Relaxed structures from a DFT study of iPr-amd adsorbed on Co/Si-terminated CoSi2(110)

They can include metastable forms and reference structures, such as a clean host or a free molecule. Learned potentials proposed many of the starting structures, and made any amorphous part.

A slab (C8Co40H17N2Si80), relaxed in rev-vdW-DF2 with the first 72 atoms held:
147
Lattice="13.1029 0 0 -4.3676 12.3535 0 0 0 25" pbc="T T F"
Co 0 0 6
Co 6.551 0 6
Si 2.184 0.772 6
Si 8.735 0.772 6
Si 0 2.316 6
Si 6.551 2.316 6
Co 2.184 3.088 6
Co 8.735 3.088 6
Si 4.368 3.861 6
Si 10.919 3.861 6
Si 2.184 5.405 6
Si 8.735 5.405 6
Co -2.184 6.177 6
Co 4.368 6.177 6
Si 0 6.949 6
Si 6.551 6.949 6
Si -2.184 8.493 6
Si 4.368 8.493 6
Co 0 9.265 6
Co 6.552 9.265 6
Si 2.184 10.037 6
Si 8.735 10.037 6
Si 0 11.581 6
Si 6.551 11.581 6
Co 3.276 0 7.891
Co 9.827 0 7.891
Si 5.46 0.772 7.891
Si 12.011 0.772 7.891
Si 3.276 2.316 7.891
Si 9.827 2.316 7.891
Co -1.092 3.088 7.891
Co 5.459 3.088 7.891
Si 1.092 3.861 7.891
Si 7.643 3.861 7.891
Si -1.092 5.405 7.891
Si 5.46 5.405 7.891
Co 1.092 6.177 7.891
Co 7.643 6.177 7.891
Si 3.276 6.949 7.891
Si 9.827 6.949 7.891
Si 1.092 8.493 7.891
Si 7.643 8.493 7.891
Co -3.276 9.265 7.891
Co 3.276 9.265 7.891
Si -1.092 10.037 7.891
Si 5.46 10.037 7.891
Si -3.276 11.581 7.891
Si 3.276 11.581 7.891
Co 0 0 9.783
Co 6.551 0 9.783
Si 2.184 0.772 9.783
Si 8.735 0.772 9.783
Si 0 2.316 9.783
Si 6.551 2.316 9.783
Co 2.184 3.088 9.783
Co 8.735 3.088 9.783
Si 4.368 3.861 9.783
Si 10.919 3.861 9.783
Si 2.184 5.405 9.783
Si 8.735 5.405 9.783
Co -2.184 6.177 9.783
Co 4.368 6.177 9.783
Si 0 6.949 9.783
Si 6.551 6.949 9.783
Si -2.184 8.493 9.783
Si 4.368 8.493 9.783
Co 0 9.265 9.783
Co 6.552 9.265 9.783
Si 2.184 10.037 9.783
Si 8.735 10.037 9.783
Si 0 11.581 9.783
Si 6.551 11.581 9.783
Co 9.834 0.014 11.628
Co -1.083 3.093 11.626
Co 5.461 3.086 11.627
Co 1.086 6.192 11.62
Co 7.643 6.173 11.628
Co -1.089 12.332 11.635
Si 5.455 0.777 11.666
Si 12.027 0.778 11.695
Si 3.263 2.313 11.698
Si 9.826 2.34 11.702
Si 1.114 3.862 11.706
Si 7.657 3.85 11.704
Si -1.099 5.405 11.684
Si 5.457 5.399 11.685
Si 3.265 6.915 11.69
Si 9.827 6.92 11.683
Si 7.641 8.483 11.671
Co -3.261 9.272 11.672
Si 5.464 10.054 11.681
Si -3.277 11.607 11.694
Si 3.274 11.605 11.699
Si 1.038 8.508 11.779
Co 3.234 9.282 11.786
Si -1.045 10.02 11.751
Si -2.171 8.421 13.441
Si 4.487 8.357 13.385
Co 6.525 0.062 13.517
Si 8.736 0.794 13.51
Co 6.574 9.249 13.533
Si 8.685 10.097 13.47
Si 6.55 11.6 13.53
Co 0.016 0.035 13.567
Si 2.224 0.757 13.563
Si -0.027 2.36 13.554
Si 6.541 2.366 13.562
Co 2.194 3.085 13.58
Co 8.751 3.115 13.582
Si 4.406 3.798 13.553
Si 10.97 3.823 13.557
Si 2.147 5.428 13.572
Si 8.712 5.435 13.551
Co 4.374 6.111 13.556
Co 10.92 6.148 13.561
Si 0.041 6.862 13.556
Si 6.594 6.905 13.58
Si -0.013 11.627 13.562
Si 2.098 10.076 13.659
Co -0.055 9.232 13.783
H 4.295 10.64 15.043
N 2.489 9.779 15.432
H -2.594 9.789 15.597
N 0.246 9.241 15.74
H -1.865 7.274 15.959
C 3.775 10.326 15.964
C 1.459 9.425 16.247
H 4.51 8.283 16.342
H 2.9 12.296 16.266
H 5.755 9.543 16.356
H -1.648 11.065 16.383
C -2.011 10.033 16.497
C -0.858 9.061 16.73
C 4.717 9.318 16.651
C 3.582 11.603 16.783
C -1.321 7.61 16.856
H 4.553 12.111 16.893
H -0.473 6.925 17.008
H -2.697 9.992 17.358
H -2.007 7.516 17.712
C 1.736 9.213 17.719
H -0.458 9.349 17.711
H 4.676 9.375 17.749
H 3.189 11.406 17.79
H 2.803 9.113 17.906
H 1.25 8.292 18.067
H 1.362 10.048 18.331

A slab (C8Co40H17N2Si80), relaxed in rev-vdW-DF2 with the first 72 atoms held:
147
Lattice="13.1029 0 0 -4.3676 12.3535 0 0 0 25" pbc="T T F"
Co 0 0 6
Co 6.551 0 6
Si 2.184 0.772 6
Si 8.735 0.772 6
Si 0 2.316 6
Si 6.551 2.316 6
Co 2.184 3.088 6
Co 8.735 3.088 6
Si 4.368 3.861 6
Si 10.919 3.861 6
Si 2.184 5.405 6
Si 8.735 5.405 6
Co -2.184 6.177 6
Co 4.368 6.177 6
Si 0 6.949 6
Si 6.551 6.949 6
Si -2.184 8.493 6
Si 4.368 8.493 6
Co 0 9.265 6
Co 6.552 9.265 6
Si 2.184 10.037 6
Si 8.735 10.037 6
Si 0 11.581 6
Si 6.551 11.581 6
Co 3.276 0 7.891
Co 9.827 0 7.891
Si 5.46 0.772 7.891
Si 12.011 0.772 7.891
Si 3.276 2.316 7.891
Si 9.827 2.316 7.891
Co -1.092 3.088 7.891
Co 5.459 3.088 7.891
Si 1.092 3.861 7.891
Si 7.643 3.861 7.891
Si -1.092 5.405 7.891
Si 5.46 5.405 7.891
Co 1.092 6.177 7.891
Co 7.643 6.177 7.891
Si 3.276 6.949 7.891
Si 9.827 6.949 7.891
Si 1.092 8.493 7.891
Si 7.643 8.493 7.891
Co -3.276 9.265 7.891
Co 3.276 9.265 7.891
Si -1.092 10.037 7.891
Si 5.46 10.037 7.891
Si -3.276 11.581 7.891
Si 3.276 11.581 7.891
Co 0 0 9.783
Co 6.551 0 9.783
Si 2.184 0.772 9.783
Si 8.735 0.772 9.783
Si 0 2.316 9.783
Si 6.551 2.316 9.783
Co 2.184 3.088 9.783
Co 8.735 3.088 9.783
Si 4.368 3.861 9.783
Si 10.919 3.861 9.783
Si 2.184 5.405 9.783
Si 8.735 5.405 9.783
Co -2.184 6.177 9.783
Co 4.368 6.177 9.783
Si 0 6.949 9.783
Si 6.551 6.949 9.783
Si -2.184 8.493 9.783
Si 4.368 8.493 9.783
Co 0 9.265 9.783
Co 6.552 9.265 9.783
Si 2.184 10.037 9.783
Si 8.735 10.037 9.783
Si 0 11.581 9.783
Si 6.551 11.581 9.783
Co 3.273 0.001 11.62
Co 9.838 0.003 11.647
Co -1.095 3.098 11.631
Co 5.461 3.09 11.621
Co 7.658 6.184 11.612
Co 9.824 9.234 11.629
Si 5.468 0.769 11.698
Si 12.038 0.769 11.707
Si 3.274 2.316 11.689
Si 9.813 2.322 11.683
Si 1.087 3.833 11.696
Si 7.651 3.852 11.69
Si 5.472 5.409 11.678
Si 3.289 6.955 11.689
Si 1.09 8.514 11.695
Si 7.633 8.5 11.707
Co 3.291 9.273 11.653
Si -1.106 10.043 11.662
Si 5.487 10.036 11.704
Si -3.29 11.569 11.699
Si 3.276 11.606 11.694
Si -1.136 5.416 11.758
Co 1.058 6.196 11.798
Si 9.872 6.911 11.76
Si 2.321 5.283 13.411
Si 2.22 0.715 13.548
Si 8.756 0.778 13.536
Si 10.931 3.769 13.531
Si 8.643 5.415 13.517
Co 4.417 6.163 13.543
Si 4.416 8.479 13.505
Co -0.035 9.335 13.506
Si 2.154 10.09 13.478
Si 6.548 11.592 13.538
Co 6.563 0.035 13.574
Si -0.024 2.321 13.567
Si 6.524 2.359 13.55
Co 2.192 3.032 13.562
Co 8.732 3.092 13.568
Si 4.42 3.812 13.578
Si 6.614 6.936 13.569
Si -2.211 8.524 13.564
Co 6.58 9.278 13.584
Si 8.798 9.997 13.576
Si -0.019 11.642 13.56
Co -4.356 12.335 13.583
Co 10.897 6.112 13.75
Si -0.096 7.008 13.664
H 2.101 7.562 15.061
N 0.26 6.784 15.452
H 9.408 4.995 15.747
N -1.883 5.939 15.68
C 1.534 7.35 15.985
H 0.659 9.344 16.124
C -0.745 6.315 16.243
H 2.355 5.357 16.361
C 10.096 5.398 16.503
H 9.015 7.275 16.466
H 3.453 6.703 16.716
C 1.368 8.708 16.678
H 2.34 9.226 16.687
C 2.405 6.371 16.783
H 11.128 3.509 16.855
C 9.305 6.507 17.2
C 10.424 4.177 17.376
H 9.493 3.611 17.533
H 8.384 6.082 17.629
C -0.515 6.222 17.729
H 1.024 8.636 17.719
H 2.139 6.322 17.847
H -0.039 5.261 17.975
H 9.857 7.002 18.011
H 0.141 7.02 18.079
H -1.45 6.291 18.282
H 10.833 4.416 18.366

A slab (C8Co40H17N2Si80), relaxed in rev-vdW-DF2 with the first 72 atoms held:
147
Lattice="13.1029 0 0 -4.3676 12.3535 0 0 0 25" pbc="T T F"
Co 0 0 6
Co 6.551 0 6
Si 2.184 0.772 6
Si 8.735 0.772 6
Si 0 2.316 6
Si 6.551 2.316 6
Co 2.184 3.088 6
Co 8.735 3.088 6
Si 4.368 3.861 6
Si 10.919 3.861 6
Si 2.184 5.405 6
Si 8.735 5.405 6
Co -2.184 6.177 6
Co 4.368 6.177 6
Si 0 6.949 6
Si 6.551 6.949 6
Si -2.184 8.493 6
Si 4.368 8.493 6
Co 0 9.265 6
Co 6.552 9.265 6
Si 2.184 10.037 6
Si 8.735 10.037 6
Si 0 11.581 6
Si 6.551 11.581 6
Co 3.276 0 7.891
Co 9.827 0 7.891
Si 5.46 0.772 7.891
Si 12.011 0.772 7.891
Si 3.276 2.316 7.891
Si 9.827 2.316 7.891
Co -1.092 3.088 7.891
Co 5.459 3.088 7.891
Si 1.092 3.861 7.891
Si 7.643 3.861 7.891
Si -1.092 5.405 7.891
Si 5.46 5.405 7.891
Co 1.092 6.177 7.891
Co 7.643 6.177 7.891
Si 3.276 6.949 7.891
Si 9.827 6.949 7.891
Si 1.092 8.493 7.891
Si 7.643 8.493 7.891
Co -3.276 9.265 7.891
Co 3.276 9.265 7.891
Si -1.092 10.037 7.891
Si 5.46 10.037 7.891
Si -3.276 11.581 7.891
Si 3.276 11.581 7.891
Co 0 0 9.783
Co 6.551 0 9.783
Si 2.184 0.772 9.783
Si 8.735 0.772 9.783
Si 0 2.316 9.783
Si 6.551 2.316 9.783
Co 2.184 3.088 9.783
Co 8.735 3.088 9.783
Si 4.368 3.861 9.783
Si 10.919 3.861 9.783
Si 2.184 5.405 9.783
Si 8.735 5.405 9.783
Co -2.184 6.177 9.783
Co 4.368 6.177 9.783
Si 0 6.949 9.783
Si 6.551 6.949 9.783
Si -2.184 8.493 9.783
Si 4.368 8.493 9.783
Co 0 9.265 9.783
Co 6.552 9.265 9.783
Si 2.184 10.037 9.783
Si 8.735 10.037 9.783
Si 0 11.581 9.783
Si 6.551 11.581 9.783
Co 3.276 0.001 11.627
Co 9.834 0 11.609
Co 5.455 3.088 11.607
Co 12.006 3.082 11.629
Co 9.814 9.272 11.632
Si 5.462 0.777 11.697
Si 12.033 0.763 11.694
Si 3.259 2.323 11.697
Si 9.816 2.314 11.701
Si 1.097 3.847 11.703
Si 7.64 3.825 11.696
Si -1.098 5.4 11.699
Si 5.434 5.389 11.693
Co 1.093 6.171 11.652
Co 7.654 6.183 11.722
Si 3.266 6.909 11.667
Si 9.868 6.959 11.697
Si 1.062 8.494 11.691
Si 7.646 8.557 11.701
Co 3.281 9.28 11.738
Si -1.098 10.035 11.696
Si 5.482 10.045 11.709
Si -3.287 11.592 11.701
Si 3.275 11.629 11.701
Si 8.857 5.318 13.441
Si 6.566 6.987 13.423
Si 2.049 10.126 13.443
Si 4.378 3.801 13.538
Si 2.217 5.416 13.54
Si 0.023 6.965 13.524
Si 4.286 8.426 13.517
Si 6.543 11.651 13.517
Co 6.539 0.049 13.569
Si 2.215 0.745 13.558
Si 8.791 0.719 13.565
Si -0.029 2.335 13.557
Si 6.488 2.38 13.573
Co 2.174 3.078 13.567
Co 8.735 3.052 13.572
Si 10.97 3.814 13.588
Co -2.152 6.169 13.58
Co 4.383 6.197 13.605
Si -2.252 8.507 13.568
Co -0.043 9.275 13.572
Si 8.763 10.007 13.567
Si -0.058 11.637 13.591
Co -4.36 12.351 13.573
Co 6.533 9.277 13.724
N 5.979 6.712 15.088
N 5.075 9.022 15.092
H 3.797 10.611 15.336
C 6.159 8.164 15.402
H 5.991 4.716 15.474
C 4.378 9.973 16.024
C 6.091 5.617 16.103
H 8.287 5.641 16.182
H 2.747 8.54 16.271
H 6.045 11.372 16.272
H 8.025 7.939 16.411
H 3.956 5.706 16.52
C 7.084 8.485 16.546
H 7.323 9.551 16.562
C 7.425 5.469 16.844
C 3.4 9.177 16.887
C 5.237 10.915 16.861
C 4.909 5.651 17.067
H 7.495 4.429 17.199
H 4.587 11.734 17.205
H 6.65 8.201 17.521
H 2.764 9.872 17.456
H 3.935 8.537 17.605
H 4.905 4.736 17.678
H 7.51 6.126 17.72
H 4.973 6.509 17.753
H 5.66 10.43 17.75

A slab (C8Co40H17N2Si80), relaxed in rev-vdW-DF2 with the first 72 atoms held:
147
Lattice="13.1029 0 0 -4.3676 12.3535 0 0 0 25" pbc="T T F"
Co 0 0 6
Co 6.551 0 6
Si 2.184 0.772 6
Si 8.735 0.772 6
Si 0 2.316 6
Si 6.551 2.316 6
Co 2.184 3.088 6
Co 8.735 3.088 6
Si 4.368 3.861 6
Si 10.919 3.861 6
Si 2.184 5.405 6
Si 8.735 5.405 6
Co -2.184 6.177 6
Co 4.368 6.177 6
Si 0 6.949 6
Si 6.551 6.949 6
Si -2.184 8.493 6
Si 4.368 8.493 6
Co 0 9.265 6
Co 6.552 9.265 6
Si 2.184 10.037 6
Si 8.735 10.037 6
Si 0 11.581 6
Si 6.551 11.581 6
Co 3.276 0 7.891
Co 9.827 0 7.891
Si 5.46 0.772 7.891
Si 12.011 0.772 7.891
Si 3.276 2.316 7.891
Si 9.827 2.316 7.891
Co -1.092 3.088 7.891
Co 5.459 3.088 7.891
Si 1.092 3.861 7.891
Si 7.643 3.861 7.891
Si -1.092 5.405 7.891
Si 5.46 5.405 7.891
Co 1.092 6.177 7.891
Co 7.643 6.177 7.891
Si 3.276 6.949 7.891
Si 9.827 6.949 7.891
Si 1.092 8.493 7.891
Si 7.643 8.493 7.891
Co -3.276 9.265 7.891
Co 3.276 9.265 7.891
Si -1.092 10.037 7.891
Si 5.46 10.037 7.891
Si -3.276 11.581 7.891
Si 3.276 11.581 7.891
Co 0 0 9.783
Co 6.551 0 9.783
Si 2.184 0.772 9.783
Si 8.735 0.772 9.783
Si 0 2.316 9.783
Si 6.551 2.316 9.783
Co 2.184 3.088 9.783
Co 8.735 3.088 9.783
Si 4.368 3.861 9.783
Si 10.919 3.861 9.783
Si 2.184 5.405 9.783
Si 8.735 5.405 9.783
Co -2.184 6.177 9.783
Co 4.368 6.177 9.783
Si 0 6.949 9.783
Si 6.551 6.949 9.783
Si -2.184 8.493 9.783
Si 4.368 8.493 9.783
Co 0 9.265 9.783
Co 6.552 9.265 9.783
Si 2.184 10.037 9.783
Si 8.735 10.037 9.783
Si 0 11.581 9.783
Si 6.551 11.581 9.783
Co 3.297 0.013 11.622
Co 9.815 0.002 11.642
Co 5.459 3.077 11.61
Co 12.012 3.08 11.645
Co 1.088 6.158 11.646
Co 7.647 6.175 11.621
Co -3.272 9.267 11.624
Si 12.022 0.753 11.706
Si 3.267 2.324 11.707
Si 9.817 2.328 11.691
Si 1.104 3.835 11.706
Si 7.661 3.859 11.687
Si -1.112 5.401 11.699
Si 5.464 5.394 11.676
Si 3.272 6.932 11.687
Si 9.838 6.94 11.702
Si 1.071 8.484 11.696
Si 7.648 8.493 11.685
Si -1.097 10.046 11.662
Si 5.485 10.051 11.692
Si -3.272 11.599 11.697
Si 5.499 0.748 11.753
Co 3.246 9.292 11.801
Si 3.244 11.622 11.759
Si 4.538 8.399 13.392
Si 8.777 0.778 13.539
Si -0.011 2.32 13.539
Si 6.534 2.415 13.5
Si 10.928 3.837 13.542
Si 2.206 5.375 13.512
Co 4.4 6.135 13.538
Si -0.033 6.957 13.503
Co -0.062 9.274 13.513
Si 8.802 10.026 13.547
Si 2.241 0.728 13.577
Co 2.185 3.058 13.585
Co 8.736 3.089 13.574
Si 4.401 3.812 13.566
Si 8.695 5.419 13.55
Co 10.899 6.156 13.578
Si 6.62 6.91 13.584
Si -2.229 8.489 13.553
Co 6.613 9.269 13.557
Si -0.065 11.584 13.553
Si 6.55 11.589 13.551
Co -4.347 12.352 13.581
Co 6.556 0.052 13.737
Si 2.119 10.112 13.671
H 2.49 7.888 15.086
N 2.41 9.885 15.474
H 5.85 1.754 15.695
N 2.118 12.168 15.682
C 2.492 8.494 16.009
H 0.335 8.399 16.324
H 4.658 8.702 16.291
C 2.263 10.987 16.261
H 8.175 1.802 16.435
C 6.144 1.036 16.476
H 4.013 7.079 16.602
C 3.809 8.155 16.726
H 4.104 0.359 16.823
H 1.226 6.933 16.781
C 1.261 8.034 16.795
C 7.357 1.667 17.16
C 4.89 0.921 17.352
H 4.504 1.936 17.532
H 7.079 2.661 17.542
H 1.277 8.351 17.846
H 3.778 8.354 17.806
C 2.237 10.816 17.757
H 7.748 1.08 18.003
H 2.915 10.02 18.067
H 1.225 10.554 18.096
H 5.06 0.456 18.331
H 2.54 11.732 18.264
